Relaxed structures: I4/mmm CaO2(001) on P42/ncm AuBr(001)

8 cells of CaO2(001) on 5 of AuBr(001), with [1-10] along [120]; the film is strained by +1.1% and +1.1% in the plane and −0.8% along its normal. The learned potential PET-MAD placed the film on the substrate, for up to three pairs of terminations. DFT then relaxed up to 6 Å on each side of the interface, with the rest of the substrate held and the rest of the film rigid, and the same atoms of each slab alone.

The interface (30 Au, 30 Br, 48 Ca and 96 O atoms), relaxed in r2SCAN+rVV10:
204
Lattice="4.1836 8.3673 0 -8.3673 4.1836 0 0 0 50.4" pbc="T T F"
Br 0.002 2.089 6.595
Br -4.181 6.273 6.595
Br 0.002 6.273 6.595
Br -4.181 10.457 6.595
Br 0.002 10.457 6.595
Au -5.226 3.131 8.59
Au -1.042 3.131 8.59
Au -7.319 5.225 8.587
Au -3.136 5.225 8.587
Au 1.048 5.225 8.587
Au -5.226 7.314 8.59
Au -1.042 7.314 8.59
Au 3.141 7.314 8.59
Au -3.136 9.409 8.587
Au 1.048 9.409 8.587
Br -6.273 4.176 10.574
Br -2.089 4.176 10.574
Br -6.273 8.36 10.574
Br -2.089 8.36 10.574
Br 2.095 8.36 10.574
Br -4.184 2.092 12.876
Br 0 2.092 12.876
Br -4.184 6.276 12.876
Br 0 6.276 12.876
Br -4.184 10.459 12.876
Au -1.046 1.046 14.862
Au -3.138 3.138 14.862
Au 1.046 3.138 14.862
Au -5.23 5.23 14.862
Au -1.046 5.23 14.862
Au -3.138 7.321 14.862
Au 1.046 7.321 14.862
Au -5.23 9.413 14.862
Au -1.046 9.413 14.862
Au -3.138 11.505 14.862
Br -6.276 4.184 16.848
Br -2.092 4.184 16.848
Br 2.092 4.184 16.848
Br -2.092 8.367 16.848
Br 2.092 8.367 16.848
Br -0.006 2.111 19.131
Br 0.016 10.435 19.144
Br -4.169 6.282 19.176
Br 0.011 6.266 19.153
Br -4.193 10.462 19.159
Au -5.224 3.145 21.102
Au -1.04 3.143 21.134
Au -7.307 5.237 21.094
Au -1.042 7.329 21.127
Au 3.137 7.326 21.148
Au -3.127 9.407 21.128
Au 1.064 9.408 21.14
Au -3.114 5.222 21.151
Au 1.05 5.233 21.151
Au -5.218 7.332 21.158
Br -2.086 4.147 23.144
Br -6.258 4.211 23.086
Br 2.092 4.197 23.146
Br -2.061 8.387 23.122
Br 2.123 8.395 23.145
O -2.104 1.809 25.878
O 1.042 2.836 25.875
O -6.571 3.787 25.923
O -3.45 4.848 25.885
O -0.294 5.884 25.86
O 2.846 6.943 25.871
O -4.184 8.082 25.868
O -1.056 9.126 25.894
Ca 2.079 4.814 26.641
Ca -0.218 0.566 26.66
Ca -4.197 2.72 26.674
Ca -1.053 3.766 26.658
Ca -5.443 5.793 26.684
Ca -2.301 6.835 26.651
Ca 0.835 7.88 26.653
Ca -3.154 10.033 26.692
O -2.306 1.504 27.336
O 0.831 2.552 27.338
O -3.082 4.732 27.338
O 0.048 5.779 27.322
O 3.179 6.824 27.333
O -4.391 7.793 27.33
O -6.215 3.681 27.377
O -1.253 8.82 27.352
O -0.06 0.77 29.125
O -4.437 2.792 29.126
O -1.302 3.84 29.124
O 1.833 4.884 29.123
O -5.283 6.005 29.126
O -2.15 7.043 29.124
O 0.989 8.086 29.124
O -3.404 10.113 29.127
Ca -2.165 1.685 29.856
Ca 0.973 2.731 29.859
Ca -6.444 3.743 29.858
Ca -3.304 4.792 29.859
Ca -0.167 5.837 29.856
Ca 2.966 6.883 29.857
Ca -4.256 7.961 29.861
Ca -1.116 9.003 29.861
O -0.088 0.527 30.593
O -4.271 2.619 30.593
O -1.133 3.665 30.593
O 2.004 4.711 30.593
O -5.317 5.756 30.593
O -2.179 6.802 30.593
O 0.958 7.848 30.593
O -3.225 9.94 30.593
O -2.179 1.573 32.383
O 0.959 2.619 32.383
O -6.363 3.665 32.383
O -3.225 4.711 32.383
O -0.087 5.756 32.383
O 3.051 6.802 32.383
O -4.271 7.848 32.383
O -1.133 8.894 32.383
Ca -0.087 0.527 33.134
Ca -4.271 2.619 33.134
Ca -1.133 3.664 33.134
Ca 2.005 4.71 33.134
Ca -5.317 5.756 33.134
Ca -2.179 6.802 33.134
Ca 0.959 7.848 33.134
Ca -3.225 9.94 33.134
O -2.179 1.573 33.885
O 0.958 2.619 33.885
O -6.363 3.665 33.885
O -3.225 4.711 33.885
O -0.088 5.757 33.885
O 3.05 6.802 33.885
O -4.271 7.848 33.885
O -1.133 8.894 33.885
O -0.087 0.527 35.675
O -4.271 2.619 35.675
O -1.133 3.665 35.675
O 2.005 4.711 35.675
O -5.317 5.756 35.675
O -2.179 6.802 35.675
O 0.959 7.848 35.675
O -3.225 9.94 35.675
Ca -2.179 1.573 36.426
Ca 0.959 2.619 36.426
Ca -6.362 3.664 36.426
Ca -3.225 4.71 36.426
Ca -0.087 5.756 36.426
Ca 3.051 6.802 36.426
Ca -4.271 7.848 36.426
Ca -1.133 8.894 36.426
O -0.088 0.527 37.177
O -4.271 2.619 37.177
O -1.133 3.665 37.177
O 2.004 4.711 37.177
O -5.317 5.756 37.177
O -2.179 6.802 37.177
O 0.958 7.848 37.177
O -3.225 9.94 37.177
O -2.179 1.573 38.967
O 0.959 2.619 38.967
O -6.363 3.665 38.967
O -3.225 4.711 38.967
O -0.087 5.756 38.967
O 3.051 6.802 38.967
O -4.271 7.848 38.967
O -1.133 8.894 38.967
Ca -0.103 0.526 39.702
Ca -4.287 2.618 39.702
Ca -1.149 3.664 39.702
Ca 1.988 4.71 39.702
Ca -5.333 5.756 39.702
Ca -2.195 6.802 39.702
Ca 0.942 7.848 39.702
Ca -3.241 9.94 39.702
O -2.207 1.576 40.461
O 0.931 2.622 40.461
O -6.39 3.668 40.461
O -3.253 4.714 40.461
O -0.115 5.76 40.461
O 3.023 6.806 40.461
O -4.298 7.852 40.461
O -1.161 8.898 40.461
O -0.09 0.525 42.283
O -4.274 2.616 42.283
O -1.136 3.663 42.283
O 2.001 4.708 42.283
O -5.32 5.754 42.283
O -2.182 6.8 42.283
O 0.956 7.846 42.283
O -3.228 9.938 42.283
Ca -2.187 1.566 42.966
Ca 0.95 2.612 42.966
Ca -6.371 3.658 42.966
Ca -3.233 4.704 42.966
Ca -0.096 5.75 42.966
Ca 3.042 6.795 42.966
Ca -4.279 7.841 42.966
Ca -1.141 8.887 42.966
O -0.1 0.517 43.79
O -4.284 2.608 43.79
O -1.146 3.654 43.79
O 1.992 4.7 43.79
O -5.329 5.746 43.79
O -2.192 6.792 43.79
O 0.946 7.838 43.79
O -3.238 9.93 43.79

The strained slab of I4/mmm CaO2(001) alone (48 Ca and 96 O atoms), relaxed in r2SCAN+rVV10:
144
Lattice="4.1836 8.3673 0 -8.3673 4.1836 0 0 0 32" pbc="T T F"
O -2.091 1.799 7.054
O 1.047 2.847 7.052
O -6.567 3.795 7.053
O -3.428 4.84 7.054
O -0.292 5.887 7.053
O 2.847 6.932 7.054
O -4.183 8.075 7.054
O -1.044 9.122 7.052
Ca -0.205 0.557 7.838
Ca -4.192 2.715 7.838
Ca -1.054 3.761 7.834
Ca 2.083 4.807 7.838
Ca -5.435 5.787 7.834
Ca -2.297 6.833 7.838
Ca 0.841 7.879 7.834
Ca -3.146 10.037 7.834
O -2.298 1.502 8.514
O 0.841 2.55 8.512
O -6.223 3.681 8.512
O -3.084 4.726 8.514
O 0.052 5.773 8.512
O 3.191 6.818 8.514
O -4.389 7.777 8.514
O -1.251 8.826 8.512
O -0.063 0.764 10.301
O -4.428 2.794 10.301
O -1.29 3.84 10.301
O 1.847 4.886 10.301
O -5.293 5.991 10.301
O -2.155 7.039 10.301
O 0.982 8.084 10.301
O -3.382 10.116 10.301
Ca -2.168 1.687 11.024
Ca 0.97 2.733 11.026
Ca -6.436 3.751 11.024
Ca -3.298 4.796 11.026
Ca -0.161 5.842 11.025
Ca 2.977 6.888 11.026
Ca -4.26 7.962 11.024
Ca -1.122 9.008 11.026
O -0.085 0.528 11.771
O -4.268 2.62 11.771
O -1.131 3.666 11.771
O 2.007 4.712 11.771
O -5.314 5.758 11.771
O -2.177 6.804 11.771
O 0.961 7.849 11.771
O -3.222 9.941 11.771
O -2.176 1.574 13.561
O 0.962 2.62 13.561
O -6.36 3.666 13.561
O -3.222 4.712 13.561
O -0.084 5.758 13.561
O 3.054 6.804 13.561
O -4.268 7.85 13.561
O -1.13 8.895 13.561
Ca -0.084 0.528 14.312
Ca -4.268 2.62 14.312
Ca -1.13 3.666 14.312
Ca 2.008 4.712 14.312
Ca -5.314 5.757 14.312
Ca -2.176 6.803 14.312
Ca 0.962 7.849 14.312
Ca -3.222 9.941 14.312
O -2.176 1.574 15.063
O 0.961 2.62 15.063
O -6.36 3.666 15.063
O -3.222 4.712 15.063
O -0.085 5.758 15.063
O 3.053 6.804 15.063
O -4.268 7.849 15.063
O -1.131 8.895 15.063
O -0.084 0.528 16.854
O -4.268 2.62 16.854
O -1.13 3.666 16.854
O 2.008 4.712 16.854
O -5.314 5.758 16.854
O -2.176 6.804 16.854
O 0.962 7.85 16.854
O -3.222 9.941 16.854
Ca -2.176 1.574 17.604
Ca 0.962 2.62 17.604
Ca -6.36 3.666 17.604
Ca -3.222 4.712 17.604
Ca -0.084 5.757 17.604
Ca 3.054 6.803 17.604
Ca -4.268 7.849 17.604
Ca -1.13 8.895 17.604
O -0.085 0.528 18.355
O -4.268 2.62 18.355
O -1.131 3.666 18.355
O 2.007 4.712 18.355
O -5.314 5.758 18.355
O -2.177 6.804 18.355
O 0.961 7.849 18.355
O -3.222 9.941 18.355
O -2.176 1.574 20.146
O 0.962 2.62 20.146
O -6.36 3.666 20.146
O -3.222 4.712 20.146
O -0.084 5.758 20.146
O 3.054 6.804 20.146
O -4.268 7.85 20.146
O -1.13 8.895 20.146
Ca -0.101 0.528 20.88
Ca -4.284 2.619 20.88
Ca -1.146 3.665 20.88
Ca 1.991 4.711 20.88
Ca -5.33 5.757 20.88
Ca -2.192 6.803 20.88
Ca 0.945 7.849 20.88
Ca -3.238 9.941 20.88
O -2.204 1.577 21.639
O 0.934 2.623 21.639
O -6.387 3.669 21.639
O -3.25 4.715 21.639
O -0.112 5.761 21.639
O 3.026 6.807 21.639
O -4.296 7.853 21.639
O -1.158 8.899 21.639
O -0.087 0.526 23.461
O -4.271 2.618 23.461
O -1.133 3.664 23.461
O 2.004 4.71 23.461
O -5.317 5.756 23.461
O -2.179 6.801 23.461
O 0.959 7.847 23.461
O -3.225 9.939 23.461
Ca -2.184 1.567 24.145
Ca 0.953 2.613 24.145
Ca -6.368 3.659 24.145
Ca -3.23 4.705 24.145
Ca -0.093 5.751 24.145
Ca 3.045 6.797 24.145
Ca -4.276 7.843 24.145
Ca -1.138 8.889 24.145
O -0.097 0.518 24.968
O -4.281 2.61 24.968
O -1.143 3.656 24.968
O 1.995 4.701 24.968
O -5.327 5.747 24.968
O -2.189 6.793 24.968
O 0.949 7.839 24.968
O -3.235 9.931 24.968
